Relaxed structures from a DFT study of SiMe3(NMe2) adsorbed on β-Si3N4(0001) with 6.0 NH2 and 6.0 NH per nm²

They can include metastable forms and reference structures, such as a clean host or a free molecule. Learned potentials proposed many of the starting structures, and made any amorphous part.

A slab (C5H60N70Si46), relaxed in r2SCAN+rVV10 with the first 60 atoms held:
181
Lattice="13.1581 0 0 -6.5791 11.3953 0 0 0 30" pbc="T T F"
H 10.907 0.976 5
H 6.859 1.361 5
H 1.971 1.461 5
H 4.328 4.775 5
H 0.28 5.159 5
H 8.55 5.26 5
H -2.251 8.573 5
H 6.859 8.957 5
H 1.971 9.058 5
H 4.546 1.866 5.36
H -0.657 2.727 5.36
H 9.268 3.005 5.359
H -2.033 5.664 5.36
H 5.922 6.525 5.36
H 2.689 6.803 5.359
H 4.546 9.463 5.36
H -0.657 10.323 5.36
H -3.89 10.602 5.359
N 8.772 0 6.197
Si 10.487 0.212 6.197
Si 7.731 1.379 6.197
Si 1.52 2.207 6.197
N -0.203 2.392 6.197
N 4.609 2.426 6.197
N 8.752 2.779 6.197
N 2.193 3.798 6.197
Si 3.908 4.011 6.197
Si 1.152 5.177 6.197
Si 8.099 6.006 6.197
N -1.97 6.225 6.197
N 6.376 6.191 6.197
N 2.173 6.577 6.197
N -4.386 7.597 6.197
Si -2.672 7.809 6.197
Si 7.731 8.975 6.197
Si 1.52 9.804 6.197
N -0.203 9.989 6.197
N 4.609 10.023 6.197
N -4.406 10.375 6.197
N 4.386 0 7.649
N 10.985 1.02 7.649
N 1.97 1.372 7.649
N 6.782 1.406 7.649
Si 5.059 1.591 7.649
Si -1.152 2.42 7.649
Si 9.251 3.586 7.649
N -2.193 3.799 7.649
N 4.406 4.818 7.649
N 0.203 5.205 7.649
N 8.549 5.171 7.649
Si -1.52 5.389 7.649
Si 5.427 6.218 7.649
Si 2.672 7.384 7.649
N 4.386 7.597 7.649
N -2.173 8.617 7.649
N 1.97 8.969 7.649
N 6.782 9.003 7.649
Si 5.059 9.188 7.649
Si -1.152 10.017 7.649
Si -3.908 11.183 7.649
N 8.772 0 9.132
Si 10.493 0.201 9.102
Si 7.738 1.39 9.102
Si 1.506 2.208 9.102
N -0.219 2.391 9.095
N 4.617 2.413 9.095
N 8.759 2.792 9.095
N 2.193 3.799 9.131
Si 3.914 3.999 9.102
Si 1.159 5.19 9.101
Si 8.085 6.006 9.102
N -1.963 6.212 9.093
N 6.36 6.19 9.095
N 2.182 6.59 9.095
N -4.387 7.597 9.132
Si -2.666 7.797 9.101
Si 7.737 8.988 9.102
Si 1.506 9.804 9.103
N -0.219 9.989 9.095
N 4.617 10.01 9.095
N -4.399 10.389 9.095
N 4.386 0 10.649
N 10.99 1.002 10.557
N 1.952 1.377 10.557
N 6.795 1.419 10.557
Si 5.075 1.587 10.557
Si -1.163 2.408 10.557
Si 9.246 3.602 10.557
N -2.193 3.799 10.649
N 4.412 4.8 10.557
N 0.216 5.22 10.553
N 8.529 5.175 10.557
Si -1.504 5.386 10.554
Si 5.416 6.206 10.557
Si 2.667 7.398 10.558
N 4.386 7.596 10.649
N -2.17 8.601 10.555
N 1.952 8.972 10.558
N 6.794 9.018 10.557
Si 5.074 9.184 10.556
Si -1.164 10.006 10.556
Si -3.912 11.199 10.556
N -0.158 2.422 11.939
N 4.562 2.451 11.94
N 8.753 2.725 11.939
N 6.421 6.219 11.94
N -2.032 6.252 11.931
N 2.176 6.52 11.939
N -0.158 10.017 11.938
N 4.56 10.048 11.939
N -4.406 10.324 11.939
Si 10.476 0.226 12.02
Si 7.723 1.362 12.02
Si 1.537 2.209 12.021
Si 3.897 4.025 12.019
Si 1.142 5.158 12.02
Si 8.116 6.009 12.019
Si -2.687 7.828 12.017
Si 7.72 8.963 12.02
Si 1.536 9.805 12.02
N 8.771 -0.001 12.186
N 2.194 3.797 12.185
N 8.768 7.6 12.186
H 4.143 1.819 12.621
H 9.512 2.676 12.618
H -0.484 3.12 12.608
H -2.458 5.618 12.607
H 2.932 6.475 12.621
H 6.082 6.899 12.619
H 4.145 9.415 12.621
H -3.651 10.281 12.622
H -0.498 10.694 12.621
N 10.917 1.133 13.423
N 6.722 1.293 13.428
N 2.093 1.378 13.433
N 4.345 4.928 13.425
N 0.113 5.091 13.394
N 8.683 5.178 13.428
N -2.243 8.727 13.426
N 6.719 8.894 13.429
N 2.092 8.968 13.429
H 5.328 5.132 13.545
H -0.575 5.827 13.46
H 1.777 0.428 13.564
H 11.894 1.354 13.552
H 6.053 2.038 13.56
H 8.372 4.226 13.562
H 1.778 8.017 13.556
H -1.264 8.931 13.562
H 6.053 9.641 13.563
H 10.484 0.834 14.285
H 7.219 1.084 14.283
H 2.006 1.918 14.283
H 3.933 4.587 14.283
H 0.538 4.9 14.298
H 8.62 5.715 14.282
H -2.68 8.414 14.281
H 7.217 8.683 14.283
H 2.025 9.501 14.285
H -1.554 3.469 15.089
H -1.539 6.555 15.399
H 2.383 6.177 15.469
H 2.549 3.735 15.755
H 0.949 7.019 16.055
C -1.496 3.341 16.173
C 1.648 6.213 16.284
H -0.967 2.407 16.375
N 0.948 4.946 16.389
H 10.642 3.221 16.55
C -1.61 6.373 16.474
C 1.858 3.84 16.604
H 1.31 2.9 16.696
H -2.669 6.25 16.718
Si -0.689 4.824 16.97
H -1.257 7.264 16.997
H 2.19 6.477 17.205
H 2.47 3.964 17.51
C -0.746 4.635 18.835
H -0.211 3.738 19.159
H -1.774 4.55 19.196
H -0.288 5.491 19.336

A slab (C5H60N70Si46), relaxed in r2SCAN+rVV10 with the first 60 atoms held:
181
Lattice="13.1581 0 0 -6.5791 11.3953 0 0 0 30" pbc="T T F"
H 10.907 0.976 5
H 6.859 1.361 5
H 1.971 1.461 5
H 4.328 4.775 5
H 0.28 5.159 5
H 8.55 5.26 5
H -2.251 8.573 5
H 6.859 8.957 5
H 1.971 9.058 5
H 4.546 1.866 5.36
H -0.657 2.727 5.36
H 9.268 3.005 5.359
H -2.033 5.664 5.36
H 5.922 6.525 5.36
H 2.689 6.803 5.359
H 4.546 9.463 5.36
H -0.657 10.323 5.36
H -3.89 10.602 5.359
N 8.772 0 6.197
Si 10.487 0.212 6.197
Si 7.731 1.379 6.197
Si 1.52 2.207 6.197
N -0.203 2.392 6.197
N 4.609 2.426 6.197
N 8.752 2.779 6.197
N 2.193 3.798 6.197
Si 3.908 4.011 6.197
Si 1.152 5.177 6.197
Si 8.099 6.006 6.197
N -1.97 6.225 6.197
N 6.376 6.191 6.197
N 2.173 6.577 6.197
N -4.386 7.597 6.197
Si -2.672 7.809 6.197
Si 7.731 8.975 6.197
Si 1.52 9.804 6.197
N -0.203 9.989 6.197
N 4.609 10.023 6.197
N -4.406 10.375 6.197
N 4.386 0 7.649
N 10.985 1.02 7.649
N 1.97 1.372 7.649
N 6.782 1.406 7.649
Si 5.059 1.591 7.649
Si -1.152 2.42 7.649
Si 9.251 3.586 7.649
N -2.193 3.799 7.649
N 4.406 4.818 7.649
N 0.203 5.205 7.649
N 8.549 5.171 7.649
Si -1.52 5.389 7.649
Si 5.427 6.218 7.649
Si 2.672 7.384 7.649
N 4.386 7.597 7.649
N -2.173 8.617 7.649
N 1.97 8.969 7.649
N 6.782 9.003 7.649
Si 5.059 9.188 7.649
Si -1.152 10.017 7.649
Si -3.908 11.183 7.649
N 8.772 0 9.132
Si 10.493 0.201 9.102
Si 7.737 1.391 9.102
Si 1.506 2.208 9.102
N -0.219 2.392 9.095
N 4.617 2.412 9.094
N 8.76 2.792 9.095
N 2.193 3.799 9.131
Si 3.914 3.998 9.102
Si 1.159 5.189 9.102
Si 8.085 6.007 9.102
N -1.962 6.211 9.095
N 6.36 6.191 9.093
N 2.18 6.591 9.095
N -4.386 7.598 9.133
Si -2.665 7.798 9.102
Si 7.738 8.988 9.102
Si 1.506 9.805 9.102
N -0.219 9.989 9.095
N 4.617 10.01 9.095
N -4.399 10.39 9.095
N 4.386 0 10.649
N 10.99 1.002 10.557
N 1.952 1.377 10.557
N 6.794 1.421 10.557
Si 5.073 1.588 10.557
Si -1.163 2.407 10.557
Si 9.247 3.601 10.557
N 4.413 4.8 10.553
N 0.215 5.218 10.556
N 8.533 5.175 10.557
Si -1.504 5.385 10.557
Si 5.415 6.207 10.553
Si 2.665 7.399 10.558
N 4.384 7.597 10.649
N -2.167 8.6 10.557
N 1.952 8.973 10.558
N 6.795 9.019 10.557
Si 5.074 9.184 10.556
Si -1.163 10.006 10.557
Si -3.912 11.2 10.556
N -2.192 3.798 10.65
N -0.157 2.416 11.939
N 4.556 2.452 11.937
N 8.754 2.725 11.94
N 6.429 6.237 11.928
N -2.019 6.251 11.938
N 2.171 6.524 11.942
N -0.157 10.018 11.94
N 4.561 10.049 11.939
N -4.405 10.325 11.94
Si 10.476 0.227 12.02
Si 7.722 1.363 12.019
Si 1.538 2.209 12.021
Si 3.896 4.029 12.021
Si 1.142 5.16 12.02
Si 8.12 6.012 12.017
Si -2.679 7.826 12.021
Si 7.725 8.963 12.019
Si 1.537 9.807 12.02
N 8.772 0.001 12.184
N 2.191 3.799 12.188
N -4.383 7.601 12.186
H 4.132 1.819 12.615
H 9.511 2.679 12.621
H -0.498 3.095 12.619
H -2.432 5.619 12.623
H 2.941 6.46 12.611
H 6.095 6.93 12.598
H 4.142 9.416 12.62
H -3.648 10.281 12.622
H -0.494 10.698 12.62
N 10.917 1.128 13.428
N 6.716 1.292 13.423
N 2.102 1.379 13.428
N 4.361 4.954 13.39
N 0.132 5.083 13.421
N 8.666 5.177 13.431
N -2.238 8.726 13.429
N 6.721 8.893 13.427
N 2.099 8.973 13.43
H 6.028 2.025 13.53
H 5.34 5.196 13.45
H 1.793 8.017 13.547
H 1.787 0.432 13.578
H 11.897 1.332 13.562
H 8.356 4.223 13.552
H -0.533 5.828 13.571
H -1.259 8.933 13.562
H 6.053 9.64 13.554
H 10.485 0.803 14.282
H 7.212 1.127 14.288
H 2.077 1.924 14.279
H 3.981 4.723 14.302
H 0.605 4.824 14.274
H 8.57 5.707 14.286
H -2.669 8.4 14.283
H 7.217 8.689 14.284
H 2.002 9.501 14.286
H 6.217 3.674 15.217
H 2.15 6.156 15.315
H 5.955 6.785 15.263
H 3.53 7.121 15.813
H 2.059 3.785 15.875
C 2.865 6.32 16.132
C 6.147 3.624 16.306
C 6.077 6.672 16.343
N 3.611 5.105 16.395
H 5.658 2.682 16.565
H 7.149 6.621 16.558
H 7.164 3.583 16.707
C 2.745 3.988 16.711
H 5.694 7.577 16.819
H 3.327 3.08 16.882
Si 5.25 5.122 16.976
H 2.292 6.665 17.008
H 2.125 4.168 17.603
C 5.322 5.083 18.849
H 4.848 4.181 19.245
H 6.354 5.094 19.211
H 4.809 5.944 19.284

A slab (C5H60N70Si46), relaxed in r2SCAN+rVV10 with the first 60 atoms held:
181
Lattice="13.1581 0 0 -6.5791 11.3953 0 0 0 30" pbc="T T F"
H 10.907 0.976 5
H 6.859 1.361 5
H 1.971 1.461 5
H 4.328 4.775 5
H 0.28 5.159 5
H 8.55 5.26 5
H -2.251 8.573 5
H 6.859 8.957 5
H 1.971 9.058 5
H 4.546 1.866 5.36
H -0.657 2.727 5.36
H 9.268 3.005 5.359
H -2.033 5.664 5.36
H 5.922 6.525 5.36
H 2.689 6.803 5.359
H 4.546 9.463 5.36
H -0.657 10.323 5.36
H -3.89 10.602 5.359
N 8.772 0 6.197
Si 10.487 0.212 6.197
Si 7.731 1.379 6.197
Si 1.52 2.207 6.197
N -0.203 2.392 6.197
N 4.609 2.426 6.197
N 8.752 2.779 6.197
N 2.193 3.798 6.197
Si 3.908 4.011 6.197
Si 1.152 5.177 6.197
Si 8.099 6.006 6.197
N -1.97 6.225 6.197
N 6.376 6.191 6.197
N 2.173 6.577 6.197
N -4.386 7.597 6.197
Si -2.672 7.809 6.197
Si 7.731 8.975 6.197
Si 1.52 9.804 6.197
N -0.203 9.989 6.197
N 4.609 10.023 6.197
N -4.406 10.375 6.197
N 4.386 0 7.649
N 10.985 1.02 7.649
N 1.97 1.372 7.649
N 6.782 1.406 7.649
Si 5.059 1.591 7.649
Si -1.152 2.42 7.649
Si 9.251 3.586 7.649
N -2.193 3.799 7.649
N 4.406 4.818 7.649
N 0.203 5.205 7.649
N 8.549 5.171 7.649
Si -1.52 5.389 7.649
Si 5.427 6.218 7.649
Si 2.672 7.384 7.649
N 4.386 7.597 7.649
N -2.173 8.617 7.649
N 1.97 8.969 7.649
N 6.782 9.003 7.649
Si 5.059 9.188 7.649
Si -1.152 10.017 7.649
Si -3.908 11.183 7.649
N 8.772 0 9.132
Si 10.493 0.201 9.102
Si 7.738 1.391 9.102
Si 1.505 2.208 9.101
N -0.219 2.393 9.094
N 4.618 2.413 9.095
N 8.759 2.792 9.095
N 2.193 3.798 9.13
Si 3.914 3.998 9.103
Si 1.159 5.189 9.101
Si 8.085 6.006 9.103
N -1.963 6.212 9.095
N 6.36 6.19 9.096
N 2.181 6.591 9.095
N -4.386 7.597 9.132
Si -2.665 7.797 9.102
Si 7.738 8.987 9.102
Si 1.506 9.805 9.102
N -0.219 9.988 9.095
N 4.617 10.01 9.095
N -4.399 10.388 9.094
N 4.386 0 10.648
N 10.991 1.003 10.556
N 1.95 1.375 10.554
N 6.795 1.42 10.557
Si 5.075 1.587 10.557
Si -1.164 2.41 10.556
Si 9.246 3.602 10.556
N -2.194 3.8 10.648
N 4.412 4.8 10.558
N 0.215 5.22 10.555
N 8.53 5.175 10.558
Si -1.504 5.386 10.556
Si 5.416 6.206 10.558
Si 2.667 7.4 10.557
N 4.386 7.596 10.649
N -2.167 8.598 10.557
N 1.952 8.973 10.557
N 6.795 9.015 10.557
Si 5.075 9.183 10.556
Si -1.163 10.005 10.557
Si -3.912 11.199 10.554
N -0.159 2.427 11.936
N 4.559 2.449 11.94
N 8.756 2.724 11.938
N 6.42 6.217 11.941
N -2.014 6.25 11.941
N 2.174 6.525 11.94
N -0.158 10.017 11.939
N 4.562 10.047 11.938
N -4.398 10.313 11.933
Si 10.477 0.226 12.018
Si 7.725 1.363 12.019
Si 1.537 2.211 12.018
Si 3.896 4.024 12.021
Si 1.145 5.162 12.017
Si 8.115 6.005 12.022
Si -2.681 7.822 12.02
Si 7.725 8.957 12.019
Si 1.537 9.806 12.02
N 8.773 -0.001 12.184
N 2.192 3.8 12.177
N 8.772 7.594 12.186
H 4.126 1.816 12.614
H 9.511 2.682 12.621
H -0.497 3.105 12.619
H -2.429 5.617 12.624
H 2.93 6.478 12.622
H 6.078 6.888 12.627
H 4.143 9.415 12.62
H -3.635 10.263 12.608
H -0.497 10.696 12.62
N 10.926 1.125 13.425
N 6.722 1.296 13.427
N 2.088 1.362 13.411
N 4.332 4.919 13.436
N 0.149 5.089 13.43
N 8.676 5.173 13.43
N -2.245 8.728 13.427
N 6.728 8.898 13.431
N 2.098 8.974 13.428
H 1.772 0.403 13.468
H 11.91 1.326 13.538
H 6.057 2.045 13.552
H 8.361 4.223 13.564
H 5.314 5.114 13.575
H -0.51 5.842 13.573
H 1.788 8.022 13.56
H -1.266 8.935 13.566
H 6.057 9.644 13.556
H 10.517 0.785 14.285
H 7.219 1.099 14.285
H 1.945 1.84 14.298
H 3.903 4.567 14.281
H 0.668 4.886 14.273
H 8.61 5.71 14.283
H -2.686 8.419 14.282
H 7.23 8.703 14.286
H 2.029 9.509 14.283
H 4.348 1.859 15.195
H -3.965 10.694 15.244
H -0.449 2.08 15.659
H 0.235 0.461 15.824
C 0.167 1.44 16.302
C 4.4 1.844 16.287
H 0.787 3.999 16.27
C -3.917 10.723 16.334
N 1.487 2.027 16.455
H 5.28 1.261 16.57
H 4.56 2.866 16.64
H -3.041 10.141 16.635
H -4.798 10.219 16.739
C 1.407 3.393 16.94
Si 2.849 1.07 16.98
H 2.399 3.848 16.982
H -0.368 1.323 17.258
H 0.96 3.465 17.945
C 2.958 1.023 18.852
H 3.818 0.436 19.185
H 2.063 0.575 19.293
H 3.066 2.026 19.273

A slab (C5H60N70Si46), relaxed in r2SCAN+rVV10 with the first 60 atoms held:
181
Lattice="13.1581 0 0 -6.5791 11.3953 0 0 0 30" pbc="T T F"
H 10.907 0.976 5
H 6.859 1.361 5
H 1.971 1.461 5
H 4.328 4.775 5
H 0.28 5.159 5
H 8.55 5.26 5
H -2.251 8.573 5
H 6.859 8.957 5
H 1.971 9.058 5
H 4.546 1.866 5.36
H -0.657 2.727 5.36
H 9.268 3.005 5.359
H -2.033 5.664 5.36
H 5.922 6.525 5.36
H 2.689 6.803 5.359
H 4.546 9.463 5.36
H -0.657 10.323 5.36
H -3.89 10.602 5.359
N 8.772 0 6.197
Si 10.487 0.212 6.197
Si 7.731 1.379 6.197
Si 1.52 2.207 6.197
N -0.203 2.392 6.197
N 4.609 2.426 6.197
N 8.752 2.779 6.197
N 2.193 3.798 6.197
Si 3.908 4.011 6.197
Si 1.152 5.177 6.197
Si 8.099 6.006 6.197
N -1.97 6.225 6.197
N 6.376 6.191 6.197
N 2.173 6.577 6.197
N -4.386 7.597 6.197
Si -2.672 7.809 6.197
Si 7.731 8.975 6.197
Si 1.52 9.804 6.197
N -0.203 9.989 6.197
N 4.609 10.023 6.197
N -4.406 10.375 6.197
N 4.386 0 7.649
N 10.985 1.02 7.649
N 1.97 1.372 7.649
N 6.782 1.406 7.649
Si 5.059 1.591 7.649
Si -1.152 2.42 7.649
Si 9.251 3.586 7.649
N -2.193 3.799 7.649
N 4.406 4.818 7.649
N 0.203 5.205 7.649
N 8.549 5.171 7.649
Si -1.52 5.389 7.649
Si 5.427 6.218 7.649
Si 2.672 7.384 7.649
N 4.386 7.597 7.649
N -2.173 8.617 7.649
N 1.97 8.969 7.649
N 6.782 9.003 7.649
Si 5.059 9.188 7.649
Si -1.152 10.017 7.649
Si -3.908 11.183 7.649
N 8.772 0.001 9.132
Si 10.493 0.201 9.102
Si 7.738 1.391 9.102
Si 1.506 2.208 9.102
N -0.219 2.393 9.095
N 4.617 2.413 9.095
N 8.76 2.793 9.095
N 2.193 3.799 9.132
Si 3.914 3.999 9.103
Si 1.158 5.189 9.102
Si 8.085 6.006 9.102
N -1.962 6.211 9.095
N 6.36 6.19 9.095
N 2.181 6.59 9.095
N -4.386 7.597 9.131
Si -2.664 7.797 9.102
Si 7.738 8.987 9.102
Si 1.506 9.805 9.102
N -0.218 9.989 9.094
N 4.617 10.01 9.095
N -4.4 10.39 9.095
N 4.386 0 10.648
N 10.992 1.003 10.557
N 1.952 1.377 10.557
N 6.795 1.421 10.557
Si 5.075 1.586 10.557
Si -1.163 2.41 10.556
Si 9.246 3.603 10.557
N -2.193 3.8 10.65
N 4.412 4.801 10.558
N 0.216 5.219 10.558
N 8.53 5.175 10.557
Si -1.505 5.388 10.558
Si 5.417 6.207 10.558
Si 2.668 7.4 10.556
N 4.386 7.597 10.649
N -2.167 8.598 10.553
N 1.955 8.974 10.556
N 6.794 9.017 10.556
Si 5.075 9.184 10.556
Si -1.164 10.004 10.555
Si -3.912 11.199 10.556
N -0.158 2.424 11.939
N 4.561 2.451 11.94
N 8.756 2.723 11.938
N 6.422 6.22 11.941
N -2.018 6.253 11.939
N 2.175 6.525 11.939
N -0.151 10.025 11.93
N 4.562 10.049 11.939
N -4.403 10.323 11.939
Si 10.479 0.228 12.02
Si 7.725 1.362 12.019
Si 1.537 2.212 12.018
Si 3.898 4.025 12.021
Si 1.145 5.163 12.021
Si 8.117 6.009 12.021
Si -2.681 7.829 12.023
Si 7.724 8.961 12.018
Si 1.54 9.807 12.017
N 8.775 0.001 12.186
N 2.193 3.8 12.186
N -4.387 7.599 12.186
H 4.145 1.818 12.622
H 9.514 2.677 12.618
H -0.496 3.106 12.617
H -2.438 5.619 12.618
H 2.931 6.481 12.621
H 6.082 6.896 12.624
H 4.144 9.416 12.62
H -3.634 10.261 12.607
H -0.495 10.696 12.616
N 10.921 1.129 13.428
N 6.724 1.294 13.43
N 2.09 1.37 13.426
N 4.339 4.926 13.429
N 0.143 5.095 13.428
N 8.679 5.168 13.423
N -2.233 8.747 13.402
N 6.722 8.898 13.428
N 2.094 8.974 13.428
H 1.77 0.417 13.531
H 8.371 4.214 13.543
H -1.254 8.958 13.524
H 6.054 9.648 13.544
H 11.901 1.34 13.555
H 6.059 2.044 13.557
H 5.319 5.133 13.563
H -0.523 5.842 13.563
H 1.778 8.024 13.56
H 10.497 0.799 14.283
H 7.231 1.103 14.283
H 1.987 1.892 14.286
H 3.908 4.603 14.284
H 0.632 4.877 14.285
H 8.607 5.692 14.284
H -2.695 8.559 14.286
H 7.244 8.739 14.279
H 2.026 9.511 14.282
H -2.342 6.174 15.151
H -3.982 10.67 15.469
H -1.597 10.332 15.592
H 7.78 7.107 15.731
C -2.137 6.247 16.222
H -1.086 6.521 16.341
H -5.079 9.565 16.313
H -0.945 8.896 16.386
N -3.046 9.032 16.378
C -1.732 9.65 16.44
C -4.095 10.033 16.355
H -2.261 5.248 16.651
C 8.09 6.962 16.77
H 7.958 5.902 17.003
Si -3.287 7.453 17.065
H -4.071 10.69 17.239
H 7.394 7.518 17.401
H -1.587 10.231 17.364
C -2.94 7.428 18.907
H -1.904 7.709 19.115
H -3.101 6.435 19.335
H -3.586 8.128 19.443
